Relaxed point defects in Y3Ge5 (Fdd2)

Each is one defect in a periodic cell, named by the atoms that it adds and removes. Nearby atoms may have rearranged, and its site needn't be the most stable one. Unless it was free, the lattice is the bulk crystal's, which may come from another functional.

P in place of one Y atom (Ge30PY17), relaxed in r2SCAN:
48
Lattice="-8.6547 0 6.8747 0 8.6757 -6.8747 -17.3095 17.3514 -13.7494" pbc="T T T"
Ge -16.956 20.595 -15.038
Ge -20.47 22.94 -15.006
Y -20.103 20.229 -13.667
Y -23.21 23.189 -13.613
P -16.76 16.732 -12.714
Ge -17.349 20.213 -12.568
Ge -15.603 18.663 -11.565
Ge -13.199 16.125 -11.52
Ge -24.527 21.696 -11.136
Y -7.158 13.058 -10.31
Y -21.638 21.64 -10.32
Y -15.873 15.915 -10.162
Y -18.664 18.748 -10.245
Ge -18.711 15.87 -9.248
Ge -12.977 15.748 -9.072
Ge -21.665 18.767 -9.107
Ge -11.272 11.78 -8.18
Ge -5.313 12.024 -8.249
Ge -14.811 14.062 -8.19
Ge -17.337 17.32 -7.656
Ge -23.385 17.416 -7.558
Y -5.761 8.683 -6.88
Y -20.246 17.294 -6.877
Y -14.344 11.566 -6.799
Y -8.617 11.552 -6.837
Y -11.61 14.375 -6.832
Y -17.404 14.467 -6.784
Ge -11.584 11.437 -5.695
Ge -14.417 14.534 -5.725
Ge -1.96 8.216 -5.556
Ge -20.158 14.457 -5.648
Ge -7.532 7.557 -4.752
Ge -9.784 9.821 -4.742
Ge -12.928 13.052 -4.249
Ge -18.699 12.995 -4.07
Y -1.45 4.294 -3.393
Y -4.298 7.275 -3.447
Y -10.142 7.251 -3.337
Y -12.92 10.096 -3.347
Ge -7.138 7.164 -2.301
Ge -10.009 10.191 -2.27
Ge -15.836 10.195 -2.205
Ge -8.905 5.514 -1.307
Ge -11.51 8.719 -0.953
Ge -5.836 2.848 1.09
Ge -8.867 5.755 1.256
Ge -4.121 1.3 2.172
Y -7.144 1.451 3.539

P in place of one Ge atom (Ge29PY18), relaxed in r2SCAN:
48
Lattice="-8.6547 0 6.8747 0 8.6757 -6.8747 -17.3095 17.3514 -13.7494" pbc="T T T"
Ge -20.607 22.74 -15.078
Ge -16.938 20.607 -15.046
Y -17.304 17.355 -13.734
Y -20.103 20.241 -13.633
Y -23.16 23.143 -13.633
Ge -17.312 20.184 -12.564
Ge -13.311 16.23 -11.606
Ge -15.541 18.508 -11.581
Ge -24.51 21.691 -11.103
Y -12.977 13.017 -10.311
Y -7.211 13.032 -10.313
Y -15.96 15.935 -10.184
Y -18.65 18.774 -10.184
Ge -18.813 15.781 -9.106
Ge -12.987 15.83 -9.116
Ge -21.623 18.878 -9.118
Ge -11.163 11.911 -8.18
Ge -5.348 11.966 -8.202
Ge -14.793 14.119 -8.182
P -17.305 17.354 -7.852
Ge -23.055 17.358 -7.671
Y -20.127 17.354 -6.883
Y -8.566 11.52 -6.781
Y -14.343 11.575 -6.762
Y -17.388 14.514 -6.782
Ge -11.533 11.496 -5.699
Ge -20.19 14.534 -5.71
Ge -14.419 14.536 -5.701
Ge -7.526 7.526 -4.693
Ge -1.759 7.527 -4.707
Ge -9.771 9.829 -4.694
Ge -18.754 13.018 -4.226
Ge -12.977 13.017 -4.232
Y -10.174 7.236 -3.326
Y -4.409 7.243 -3.331
Y -12.891 10.114 -3.331
Ge -7.221 7.164 -2.223
Ge -10.079 10.195 -2.224
Ge -15.797 10.253 -2.231
Ge -9.015 5.426 -1.296
Ge -11.552 8.675 -0.797
Y -14.481 8.679 -0.01
Y -11.61 5.783 0.112
Ge -5.761 2.824 1.165
Ge -8.642 5.851 1.185
Ge -3.986 1.123 2.142
Y -10.088 4.326 3.436
Y -7.125 1.446 3.548

Sb in place of one Y atom (Ge30SbY17), relaxed in r2SCAN:
48
Lattice="-8.6547 0 6.8747 0 8.6757 -6.8747 -17.3095 17.3514 -13.7494" pbc="T T T"
Ge -16.982 20.574 -15.064
Ge -20.547 22.82 -15.064
Y -17.306 17.394 -13.755
Y -20.083 20.257 -13.681
Ge -17.313 20.202 -12.577
Ge -13.285 16.189 -11.62
Ge -15.535 18.505 -11.634
Ge -24.495 21.702 -10.961
Y -12.963 13.03 -10.289
Y -7.232 13.051 -10.321
Y -15.944 15.947 -10.247
Y -18.689 18.791 -10.229
Ge -18.78 15.813 -9.19
Ge -12.982 15.841 -9.125
Ge -21.667 18.877 -9.14
Ge -5.316 11.987 -8.284
Ge -14.788 14.151 -8.21
Ge -11.211 11.787 -8.124
Ge -17.353 17.367 -7.773
Ge -23.08 17.369 -7.654
Y -5.813 8.72 -6.89
Y -20.201 17.352 -6.92
Y -14.377 11.598 -6.793
Y -11.61 14.437 -6.795
Y -17.385 14.484 -6.804
Sb -8.237 11.209 -6.281
Ge -11.589 11.512 -5.68
Ge -20.166 14.542 -5.71
Ge -14.425 14.546 -5.712
Ge -1.8 7.575 -4.782
Ge -7.54 7.522 -4.728
Ge -9.885 9.744 -4.694
Ge -18.763 13.018 -4.237
Ge -13.014 13.021 -4.215
Y -4.415 7.243 -3.363
Y -12.925 10.096 -3.353
Y -10.164 7.208 -3.312
Ge -15.871 10.264 -2.292
Ge -7.22 7.181 -2.244
Ge -10.098 10.18 -2.241
Ge -8.896 5.453 -1.215
Ge -11.55 8.672 -0.758
Y -5.869 5.786 0.073
Ge -5.599 2.945 1.185
Ge -8.679 5.91 1.208
Ge -3.997 1.132 2.117
Y -10.114 4.327 3.398
Y -7.139 1.432 3.533

Sb in place of one Ge atom (Ge29SbY18), relaxed in r2SCAN:
48
Lattice="-8.6547 0 6.8747 0 8.6757 -6.8747 -17.3095 17.3514 -13.7494" pbc="T T T"
Ge -16.965 20.541 -15.056
Ge -20.584 22.762 -15.063
Y -11.603 17.333 -13.729
Y -17.305 17.354 -13.75
Y -20.103 20.24 -13.633
Y -23.159 23.145 -13.633
Ge -17.297 20.164 -12.553
Ge -13.327 16.217 -11.583
Ge -15.501 18.464 -11.626
Ge -24.516 21.694 -11.084
Y -7.205 13.04 -10.322
Y -15.955 15.921 -10.211
Y -18.655 18.789 -10.21
Ge -18.831 15.754 -9.161
Ge -12.979 15.826 -9.117
Ge -21.632 18.883 -9.117
Ge -11.163 11.918 -8.203
Ge -5.371 11.944 -8.188
Ge -14.793 14.113 -8.205
Ge -23.085 17.359 -7.677
Sb -17.304 17.354 -7.549
Y -5.696 8.702 -6.855
Y -14.354 11.579 -6.783
Y -8.562 11.645 -6.762
Y -17.39 14.389 -6.762
Ge -11.561 11.506 -5.721
Ge -20.195 14.513 -5.693
Ge -14.39 14.529 -5.723
Ge -1.799 7.567 -4.75
Ge -7.475 7.472 -4.709
Ge -9.821 9.884 -4.71
Ge -18.748 13.015 -4.208
Ge -12.978 13.017 -4.209
Y -10.158 7.257 -3.364
Y -21.632 13.016 -3.441
Y -4.406 7.24 -3.336
Y -12.894 10.117 -3.337
Ge -15.78 10.28 -2.287
Ge -7.206 7.161 -2.231
Ge -10.095 10.198 -2.232
Ge -8.988 5.491 -1.306
Ge -11.522 8.673 -0.804
Y -11.599 5.779 0.09
Ge -5.757 2.845 1.182
Ge -8.655 5.869 1.197
Ge -3.972 1.139 2.165
Y -10.094 4.318 3.429
Y -7.141 1.425 3.51

As in place of one Y atom (AsGe30Y17), relaxed in r2SCAN:
48
Lattice="-8.6547 0 6.8747 0 8.6757 -6.8747 -17.3095 17.3514 -13.7494" pbc="T T T"
Ge -17.016 20.546 -15.07
Ge -20.544 22.838 -15.082
Y -20.115 20.267 -13.692
Ge -17.34 20.194 -12.583
Ge -13.295 16.213 -11.638
Ge -15.551 18.513 -11.64
Ge -24.514 21.727 -10.873
Y -12.97 13.045 -10.308
Y -18.723 18.776 -10.253
Y -15.946 15.974 -10.239
Ge -18.785 15.824 -9.173
Ge -12.973 15.864 -9.141
Ge -21.661 18.917 -9.122
Ge -5.392 11.94 -8.261
Ge -11.129 11.84 -8.154
Ge -14.761 14.181 -8.214
Ge -23.085 17.372 -7.701
Ge -17.344 17.405 -7.717
Y -5.834 8.726 -6.876
Y -20.206 17.371 -6.928
Y -14.394 11.599 -6.803
Y -11.607 14.439 -6.807
Y -17.379 14.482 -6.821
As -8.086 10.861 -6.202
Ge -11.595 11.543 -5.721
Ge -14.396 14.522 -5.713
Ge -20.172 14.553 -5.721
Ge -1.726 7.486 -4.765
Ge -7.487 7.444 -4.707
Ge -9.913 9.859 -4.735
Ge -18.772 13.026 -4.24
Ge -13.006 13.014 -4.163
Y -15.896 13.04 -3.464
Y -4.408 7.271 -3.381
Y -12.953 10.107 -3.356
Y -10.153 7.239 -3.344
Ge -10.112 10.171 -2.256
Ge -15.924 10.282 -2.297
Ge -7.239 7.149 -2.229
Ge -8.941 5.363 -1.24
Ge -11.553 8.674 -0.734
Y 0 0.014 -0.011
Y -5.857 5.798 0.058
Ge -5.713 2.996 1.174
Ge -8.641 5.825 1.183
Ge -4.098 1.232 2.143
Y -10.124 4.332 3.402
Y -7.154 1.419 3.503

As in place of one Ge atom (AsGe29Y18), relaxed in r2SCAN:
48
Lattice="-8.6547 0 6.8747 0 8.6757 -6.8747 -17.3095 17.3514 -13.7494" pbc="T T T"
Ge -20.609 22.739 -15.076
Ge -16.948 20.586 -15.048
Y -17.305 17.354 -13.737
Y -20.101 20.238 -13.632
Y -23.162 23.146 -13.632
Ge -17.308 20.178 -12.56
Ge -13.319 16.229 -11.599
Ge -15.531 18.498 -11.589
Ge -24.51 21.692 -11.097
Y -12.977 13.016 -10.311
Y -7.209 13.038 -10.318
Y -15.96 15.929 -10.191
Y -18.649 18.78 -10.192
Ge -18.831 15.759 -9.121
Ge -12.986 15.829 -9.117
Ge -21.623 18.879 -9.117
Ge -11.16 11.915 -8.187
Ge -5.344 11.97 -8.202
Ge -14.795 14.117 -8.188
Ge -23.065 17.359 -7.675
As -17.304 17.354 -7.743
Y -5.786 8.689 -6.874
Y -20.169 17.343 -6.873
Y -14.346 11.576 -6.769
Y -8.562 11.559 -6.774
Y -17.392 14.474 -6.774
Ge -11.54 11.495 -5.708
Ge -20.195 14.525 -5.706
Ge -14.413 14.537 -5.708
Ge -7.516 7.516 -4.704
Ge -1.77 7.536 -4.715
Ge -9.782 9.841 -4.704
Ge -18.753 13.016 -4.221
Ge -12.977 13.017 -4.233
Y -10.171 7.241 -3.338
Y -4.411 7.241 -3.333
Y -12.889 10.116 -3.334
Ge -7.218 7.165 -2.229
Ge -10.082 10.193 -2.229
Ge -15.777 10.274 -2.246
Ge -9.005 5.448 -1.297
Ge -11.544 8.675 -0.802
Y -11.607 5.782 0.106
Ge -5.758 2.831 1.168
Ge -8.647 5.855 1.19
Ge -3.98 1.128 2.15
Y -10.09 4.319 3.432
Y -7.128 1.441 3.536

Al in place of one Y atom (AlGe30Y17), relaxed in r2SCAN:
48
Lattice="-8.6547 0 6.8747 0 8.6757 -6.8747 -17.3095 17.3514 -13.7494" pbc="T T T"
Ge -20.552 22.815 -15.053
Ge -17.027 20.527 -15.012
Y -11.532 17.358 -13.753
Y -17.291 17.379 -13.749
Y -20.115 20.247 -13.645
Y -23.159 23.147 -13.635
Ge -17.32 20.164 -12.536
Ge -13.284 16.237 -11.602
Ge -15.511 18.474 -11.625
Ge -24.475 21.721 -10.988
Y -12.949 13.016 -10.303
Y -7.214 13.02 -10.296
Y -15.919 15.943 -10.216
Y -18.699 18.775 -10.223
Ge -18.765 15.812 -9.137
Ge -12.928 15.826 -9.126
Ge -21.635 18.903 -9.082
Ge -5.297 12.002 -8.243
Ge -14.736 14.157 -8.182
Ge -11.112 11.914 -8.123
Ge -8.969 13.875 -8.03
Ge -17.309 17.305 -7.731
Ge -23.086 17.358 -7.7
Al -8.713 11.205 -7.206
Y -5.762 8.681 -6.87
Y -14.381 11.593 -6.765
Y -17.367 14.454 -6.764
Ge -11.591 11.535 -5.663
Ge -20.192 14.524 -5.694
Ge -14.405 14.534 -5.682
Ge -9.732 9.979 -4.821
Ge -7.485 7.511 -4.7
Ge -1.716 7.518 -4.734
Ge -18.741 13.018 -4.228
Ge -12.995 13.051 -4.168
Y -1.445 4.332 -3.422
Y -4.391 7.299 -3.35
Y -10.117 7.242 -3.326
Y -12.894 10.114 -3.333
Ge -15.801 10.203 -2.263
Ge -10.112 10.162 -2.269
Ge -7.237 7.146 -2.21
Ge -11.525 8.657 -0.73
Y -11.616 5.784 0.131
Ge -6.066 2.852 1.058
Ge -8.642 5.833 1.224
Ge -4.182 1.322 2.188
Y -7.15 1.453 3.553

Al in place of one Ge atom (AlGe29Y18), relaxed in r2SCAN:
48
Lattice="-8.6547 0 6.8747 0 8.6757 -6.8747 -17.3095 17.3514 -13.7494" pbc="T T T"
Ge -20.516 22.83 -15.079
Ge -17.088 20.445 -14.988
Y -20.145 20.258 -13.684
Y -23.132 23.119 -13.669
Al -17.329 20.199 -12.551
Ge -13.239 16.152 -11.616
Ge -15.644 18.611 -11.573
Ge -24.499 21.706 -11.082
Y -12.954 13.019 -10.315
Y -7.185 13.049 -10.28
Y -15.896 15.957 -10.24
Y -18.706 18.773 -10.195
Ge -18.711 15.822 -9.147
Ge -12.929 15.841 -9.128
Ge -21.677 18.866 -9.13
Ge -11.25 11.843 -8.153
Ge -5.436 11.871 -8.177
Ge -14.697 14.203 -8.186
Ge -17.308 17.348 -7.645
Ge -23.069 17.357 -7.593
Y -5.766 8.678 -6.872
Y -20.182 17.344 -6.888
Y -14.352 11.598 -6.802
Y -8.598 11.595 -6.78
Y -17.344 14.459 -6.812
Ge -11.561 11.481 -5.673
Ge -20.137 14.513 -5.722
Ge -14.405 14.515 -5.684
Ge -9.757 9.796 -4.758
Ge -7.532 7.548 -4.74
Ge -1.752 7.538 -4.744
Ge -18.728 13.005 -4.249
Ge -12.963 13.017 -4.195
Y -4.381 7.257 -3.359
Y -12.944 10.089 -3.36
Y -10.151 7.232 -3.344
Ge -7.165 7.193 -2.257
Ge -10.15 10.156 -2.274
Ge -15.899 10.214 -2.221
Ge -8.933 5.528 -1.275
Ge -11.539 8.671 -0.711
Y -8.65 8.667 -0.012
Y -11.592 5.76 0.102
Ge -5.79 2.834 1.181
Ge -8.62 5.864 1.2
Ge -4.014 1.17 2.141
Y -10.071 4.318 3.436
Y -7.159 1.456 3.533

Sn in place of one Y atom (Ge30SnY17), relaxed in r2SCAN:
48
Lattice="-8.6547 0 6.8747 0 8.6757 -6.8747 -17.3095 17.3514 -13.7494" pbc="T T T"
Ge -20.543 22.805 -15.059
Ge -17.007 20.534 -15.03
Y -17.298 17.382 -13.748
Y -20.101 20.249 -13.647
Y -23.154 23.134 -13.644
Ge -17.322 20.175 -12.551
Ge -13.252 16.18 -11.59
Ge -15.531 18.49 -11.636
Ge -24.474 21.71 -10.969
Y -12.953 13.015 -10.311
Y -7.214 13.027 -10.294
Y -15.911 15.934 -10.232
Y -18.686 18.775 -10.214
Ge -18.749 15.797 -9.153
Ge -12.942 15.813 -9.107
Ge -21.674 18.861 -9.107
Ge -5.298 11.985 -8.244
Ge -14.766 14.132 -8.202
Ge -11.276 11.813 -8.127
Ge -17.316 17.295 -7.747
Ge -23.078 17.354 -7.607
Sn -8.598 11.446 -7.014
Y -5.763 8.686 -6.876
Y -20.18 17.344 -6.874
Y -14.387 11.597 -6.775
Y -17.365 14.441 -6.775
Ge -20.158 14.514 -5.702
Ge -14.414 14.539 -5.693
Ge -11.628 11.51 -5.646
Ge -7.536 7.562 -4.756
Ge -1.741 7.541 -4.747
Ge -9.813 9.928 -4.712
Ge -18.732 13.014 -4.198
Ge -13.003 13.033 -4.173
Y -10.149 7.252 -3.351
Y -4.379 7.263 -3.357
Y -12.91 10.087 -3.331
Ge -7.174 7.206 -2.262
Ge -15.799 10.176 -2.29
Ge -10.124 10.156 -2.229
Ge -8.877 5.569 -1.227
Ge -11.545 8.658 -0.724
Y -11.6 5.766 0.11
Ge -5.833 2.857 1.139
Ge -8.644 5.853 1.234
Ge -4.058 1.22 2.165
Y -10.096 4.308 3.431
Y -7.151 1.452 3.532

Sn in place of one Ge atom (Ge29SnY18), relaxed in r2SCAN:
48
Lattice="-8.6547 0 6.8747 0 8.6757 -6.8747 -17.3095 17.3514 -13.7494" pbc="T T T"
Y -12.998 21.689 -17.179
Sn -16.912 20.62 -15.12
Ge -20.516 22.835 -15.043
Y -17.309 17.361 -13.75
Y -20.12 20.261 -13.651
Y -23.141 23.127 -13.66
Ge -17.331 20.182 -12.497
Ge -13.309 16.205 -11.605
Ge -15.549 18.493 -11.598
Ge -24.532 21.682 -11.121
Y -7.212 13.015 -10.295
Y -15.932 15.908 -10.208
Y -18.681 18.782 -10.199
Ge -18.737 15.843 -9.127
Ge -12.96 15.84 -9.118
Ge -21.645 18.866 -9.129
Ge -11.221 11.871 -8.17
Ge -5.427 11.881 -8.181
Ge -14.737 14.171 -8.141
Ge -23.076 17.359 -7.642
Ge -17.311 17.364 -7.647
Y -20.197 17.347 -6.88
Y -8.579 11.593 -6.784
Y -14.285 11.571 -6.733
Y -17.392 14.515 -6.73
Ge -11.522 11.489 -5.685
Ge -20.187 14.527 -5.68
Ge -14.397 14.527 -5.676
Ge -9.741 9.776 -4.78
Ge -7.519 7.51 -4.718
Ge -1.778 7.551 -4.738
Ge -18.766 13.022 -4.175
Ge -12.994 13.008 -4.202
Y -10.166 7.242 -3.341
Y -4.391 7.24 -3.337
Y -12.918 10.104 -3.347
Ge -10.137 10.169 -2.298
Ge -7.193 7.163 -2.238
Ge -15.87 10.192 -2.24
Ge -8.981 5.487 -1.296
Ge -11.533 8.684 -0.77
Y -14.421 8.672 0.001
Y -11.604 5.772 0.095
Ge -5.763 2.825 1.174
Ge -8.636 5.878 1.18
Ge -3.982 1.132 2.135
Y -10.146 4.383 3.372
Y -7.099 1.381 3.452

Ga in place of one Y atom (GaGe30Y17), relaxed in r2SCAN:
48
Lattice="-8.6547 0 6.8747 0 8.6757 -6.8747 -17.3095 17.3514 -13.7494" pbc="T T T"
Ge -20.535 22.821 -15.068
Ge -17.052 20.504 -15.014
Y -17.294 17.37 -13.751
Y -20.116 20.254 -13.654
Y -23.151 23.128 -13.654
Ge -17.326 20.162 -12.542
Ge -13.271 16.208 -11.611
Ge -15.514 18.471 -11.637
Ge -24.479 21.715 -10.97
Y -12.952 13.02 -10.309
Y -7.208 13.021 -10.309
Y -15.914 15.937 -10.23
Y -18.704 18.768 -10.228
Ge -18.736 15.8 -9.149
Ge -12.928 15.835 -9.128
Ge -21.66 18.897 -9.09
Ge -5.361 11.925 -8.21
Ge -14.72 14.177 -8.18
Ge -11.17 11.849 -8.122
Ge -17.329 17.345 -7.736
Ge -23.086 17.351 -7.669
Ga -8.661 11.362 -7.02
Y -5.768 8.692 -6.875
Y -20.186 17.355 -6.883
Y -14.396 11.597 -6.781
Y -17.359 14.449 -6.78
Ge -11.622 11.515 -5.666
Ge -20.167 14.52 -5.705
Ge -14.399 14.539 -5.683
Ge -9.777 9.971 -4.768
Ge -7.506 7.535 -4.734
Ge -1.706 7.5 -4.738
Ge -18.738 13.018 -4.219
Ge -12.994 13.039 -4.168
Y -4.382 7.288 -3.363
Y -10.131 7.251 -3.344
Y -12.914 10.099 -3.336
Ge -10.139 10.146 -2.256
Ge -15.853 10.207 -2.282
Ge -7.212 7.166 -2.242
Ge -8.915 5.36 -1.205
Ge -11.536 8.651 -0.705
Y -11.604 5.767 0.111
Ge -5.966 2.844 1.117
Ge -8.63 5.822 1.214
Ge -4.131 1.29 2.184
Y -10.098 4.313 3.432
Y -7.159 1.447 3.546

Ga in place of one Ge atom (GaGe29Y18), relaxed in r2SCAN:
48
Lattice="-8.6547 0 6.8747 0 8.6757 -6.8747 -17.3095 17.3514 -13.7494" pbc="T T T"
Ge -20.509 22.835 -15.071
Ge -17.064 20.47 -14.998
Y -20.141 20.258 -13.677
Y -23.13 23.118 -13.667
Ga -17.363 20.167 -12.564
Ge -13.239 16.155 -11.611
Ge -15.639 18.606 -11.578
Ge -24.502 21.705 -11.075
Y -7.194 13.036 -10.297
Y -15.899 15.955 -10.241
Y -18.7 18.778 -10.211
Ge -18.711 15.829 -9.143
Ge -12.929 15.84 -9.126
Ge -21.672 18.866 -9.125
Ge -11.242 11.846 -8.158
Ge -5.441 11.869 -8.178
Ge -14.702 14.198 -8.186
Ge -17.306 17.348 -7.642
Ge -23.072 17.358 -7.595
Y -5.766 8.68 -6.874
Y -20.182 17.346 -6.885
Y -14.36 11.597 -6.797
Y -8.595 11.592 -6.782
Y -17.345 14.452 -6.807
Ge -11.564 11.487 -5.677
Ge -20.135 14.515 -5.714
Ge -14.405 14.516 -5.686
Ge -9.763 9.807 -4.752
Ge -7.529 7.545 -4.741
Ge -1.751 7.533 -4.744
Ge -18.726 13.007 -4.239
Ge -12.966 13.017 -4.191
Y -4.381 7.255 -3.357
Y -12.94 10.093 -3.36
Y -21.61 13.016 -3.44
Y -10.147 7.238 -3.344
Ge -7.165 7.185 -2.256
Ge -10.143 10.168 -2.268
Ge -15.898 10.212 -2.227
Ge -8.938 5.517 -1.282
Ge -11.537 8.672 -0.719
Y -8.65 8.673 -0.007
Y -11.592 5.76 0.099
Ge -5.791 2.835 1.183
Ge -8.617 5.862 1.194
Ge -4.018 1.171 2.144
Y -10.076 4.325 3.437
Y -7.155 1.451 3.536

In in place of one Y atom (Ge30InY17), relaxed in r2SCAN:
48
Lattice="-8.6547 0 6.8747 0 8.6757 -6.8747 -17.3095 17.3514 -13.7494" pbc="T T T"
Ge -20.54 22.809 -15.061
Ge -17.02 20.527 -15.035
Y -17.304 17.376 -13.756
Y -20.103 20.248 -13.655
Y -23.156 23.139 -13.649
Ge -17.317 20.165 -12.554
Ge -13.265 16.192 -11.601
Ge -15.517 18.468 -11.643
Ge -24.476 21.724 -10.947
Y -12.947 13.012 -10.307
Y -7.219 13.019 -10.305
Y -15.921 15.933 -10.231
Y -18.691 18.779 -10.208
Ge -18.758 15.793 -9.168
Ge -12.948 15.813 -9.117
Ge -21.674 18.872 -9.11
Ge -5.316 11.969 -8.244
Ge -14.77 14.13 -8.21
Ge -11.231 11.809 -8.101
Ge -17.343 17.321 -7.758
Ge -23.093 17.356 -7.651
Y -5.775 8.689 -6.881
In -8.526 11.473 -6.884
Y -20.197 17.34 -6.893
Y -14.396 11.592 -6.781
Y -17.369 14.446 -6.786
Ge -11.646 11.497 -5.651
Ge -20.163 14.523 -5.703
Ge -14.418 14.527 -5.699
Ge -1.763 7.555 -4.759
Ge -7.519 7.536 -4.744
Ge -9.822 9.922 -4.739
Ge -18.739 13.009 -4.231
Ge -13.01 13.034 -4.171
Y -4.392 7.264 -3.357
Y -10.143 7.244 -3.346
Y -12.915 10.085 -3.331
Ge -7.202 7.182 -2.254
Ge -15.825 10.183 -2.294
Ge -10.129 10.153 -2.243
Ge -8.909 5.468 -1.214
Ge -11.546 8.648 -0.73
Y -11.614 5.762 0.11
Ge -5.819 2.883 1.141
Ge -8.663 5.852 1.234
Ge -4.075 1.214 2.161
Y -10.105 4.308 3.427
Y -7.16 1.456 3.517

In in place of one Ge atom (Ge29InY18), relaxed in r2SCAN:
48
Lattice="-8.6547 0 6.8747 0 8.6757 -6.8747 -17.3095 17.3514 -13.7494" pbc="T T T"
Ge -17.026 20.481 -15.059
Ge -20.481 22.862 -15.047
Y -17.305 17.354 -13.751
Y -20.13 20.261 -13.671
Y -23.132 23.124 -13.672
Ge -17.335 20.165 -12.554
Ge -13.28 16.164 -11.593
Ge -15.545 18.515 -11.619
Ge -24.52 21.693 -11.022
Y -12.977 13.019 -10.305
Y -15.914 15.926 -10.244
Y -18.696 18.785 -10.243
Ge -18.728 15.831 -9.121
Ge -12.937 15.848 -9.126
Ge -21.675 18.862 -9.127
Ge -11.24 11.829 -8.167
Ge -5.476 11.844 -8.17
Ge -14.71 14.208 -8.165
Ge -23.116 17.356 -7.632
In -17.304 17.355 -7.434
Y -5.65 8.696 -6.867
Y -20.305 17.337 -6.872
Y -14.374 11.599 -6.805
Y -8.584 11.702 -6.767
Y -17.367 14.332 -6.768
Ge -11.569 11.493 -5.689
Ge -20.155 14.51 -5.686
Ge -14.383 14.542 -5.686
Ge -7.54 7.559 -4.81
Ge -9.758 9.794 -4.816
Ge -1.744 7.51 -4.735
Ge -18.745 13.016 -4.155
Ge -12.978 13.017 -4.193
Y -10.146 7.263 -3.374
Y -4.382 7.257 -3.358
Y -12.919 10.104 -3.358
Y -15.856 13.023 -3.447
Ge -7.172 7.173 -2.28
Ge -10.13 10.184 -2.28
Ge -15.882 10.2 -2.249
Ge -8.938 5.544 -1.317
Ge -11.493 8.678 -0.752
Y -11.58 5.76 0.072
Ge -5.796 2.85 1.19
Ge -8.612 5.865 1.192
Ge -4.019 1.196 2.156
Y -10.098 4.335 3.427
Y -7.156 1.419 3.502

Ta in place of one Y atom (Ge30TaY17), relaxed in r2SCAN:
48
Lattice="-8.6547 0 6.8747 0 8.6757 -6.8747 -17.3095 17.3514 -13.7494" pbc="T T T"
Ge -16.945 20.584 -15.054
Ge -20.51 22.866 -15.014
Y -17.304 17.363 -13.739
Y -20.131 20.235 -13.651
Ge -17.32 20.183 -12.577
Ge -13.361 16.236 -11.617
Ge -15.595 18.552 -11.521
Ge -24.556 21.632 -11.141
Y -21.64 21.635 -10.316
Y -15.954 15.93 -10.207
Y -18.654 18.807 -10.199
Ge -12.962 15.812 -9.131
Ge -18.737 15.89 -9.114
Ge -21.607 18.858 -9.095
Ge -5.225 12.087 -8.346
Ge -11.031 11.957 -8.169
Ge -14.763 14.133 -8.18
Ge -9.009 13.915 -8.094
Ge -23.078 17.35 -7.665
Ge -17.296 17.451 -7.574
Y -20.199 17.329 -6.869
Y -14.332 11.563 -6.751
Y -17.399 14.492 -6.767
Ta -8.693 11.458 -6.747
Ge -11.432 11.455 -5.715
Ge -20.241 14.513 -5.661
Ge -14.412 14.526 -5.697
Ge -9.632 9.729 -4.86
Ge -7.509 7.504 -4.692
Ge -1.849 7.613 -4.746
Ge -12.948 13.014 -4.265
Ge -18.744 13.008 -4.242
Y -15.866 13.029 -3.456
Y -1.444 4.344 -3.424
Y -10.126 7.209 -3.309
Y -4.411 7.238 -3.325
Y -12.89 10.104 -3.349
Ge -10.049 10.197 -2.291
Ge -7.235 7.146 -2.203
Ge -15.828 10.313 -2.114
Ge -11.519 8.686 -0.831
Y -14.43 8.664 0.008
Y -11.605 5.777 0.115
Y -5.891 5.757 0.103
Ge -5.966 2.832 1.006
Ge -8.699 5.857 1.205
Ge -4.055 1.174 2.171
Y -7.118 1.432 3.535

Ta in place of one Ge atom (Ge29TaY18), relaxed in r2SCAN:
48
Lattice="-8.6547 0 6.8747 0 8.6757 -6.8747 -17.3095 17.3514 -13.7494" pbc="T T T"
Ge -17.028 20.417 -15.137
Ge -20.414 22.926 -15.074
Y -20.17 20.274 -13.747
Ge -17.407 20.145 -12.592
Ge -13.229 16.089 -11.603
Ge -15.676 18.594 -11.491
Ge -24.533 21.688 -10.975
Y -10.133 15.966 -10.381
Y -21.637 21.689 -10.329
Y -15.883 15.941 -10.226
Y -18.736 18.762 -10.226
Ge -12.898 15.864 -9.14
Ge -21.721 18.838 -9.14
Ge -18.566 15.988 -8.906
Ge -11.309 11.82 -8.182
Ge -5.551 11.777 -8.199
Ge -14.656 14.207 -8.182
Ge -23.157 17.342 -7.592
Y -20.346 17.337 -6.915
Ta -17.309 17.351 -6.92
Y -14.422 11.583 -6.82
Y -8.61 11.762 -6.819
Y -17.354 14.265 -6.819
Ge -11.642 11.552 -5.706
Ge -20.157 14.451 -5.711
Ge -14.323 14.475 -5.706
Ge -7.458 7.439 -4.906
Ge -9.852 9.913 -4.906
Ge -1.634 7.433 -4.616
Ge -18.741 13.015 -4.1
Ge -12.982 13.014 -4.106
Y -1.444 4.378 -3.466
Y -7.176 10.061 -3.506
Y -15.865 12.973 -3.466
Y -4.34 7.275 -3.392
Y -12.969 10.076 -3.392
Ge -7.163 7.207 -2.368
Ge -10.146 10.144 -2.368
Ge -16.053 10.039 -2.032
Ge -8.936 5.61 -1.387
Ge -11.462 8.685 -0.717
Y -5.795 5.753 0.003
Y -14.273 8.69 -0.04
Y -8.655 8.676 -0.006
Y -11.543 5.769 0.055
Ge -5.807 2.9 1.164
Ge -8.557 5.882 1.157
Ge -4.081 1.262 2.146
